Relaxed point defects in MgZr2N3 (Immm)

Each is one defect in a periodic cell, named by the atoms that it adds and removes. Nearby atoms may have rearranged, and its site needn't be the most stable one. Unless it was free, the lattice is the bulk crystal's, which may come from another functional.

One interstitial H atom (HMg2N6Zr4), relaxed in r2SCAN with the lattice free:
13
Lattice="3.2678 4.5087 0 3.2744 -4.5134 0 -1.6372 2.2567 -4.8615" pbc="T T T"
N 1.498 -0.1 -4.853
H 3.253 1.13 -4.853
Mg -1.611 2.263 -4.853
Mg 1.593 2.262 -4.853
N 1.743 4.418 -4.853
Zr 3.263 0.067 -3.304
Zr 3.257 4.511 -3.263
N -0.002 2.283 -3.196
N 3.24 2.314 -3.077
N 4.877 0.058 -1.769
N 1.635 0.026 -1.65
Zr 4.894 2.254 -1.582
Zr 1.626 2.324 -1.541
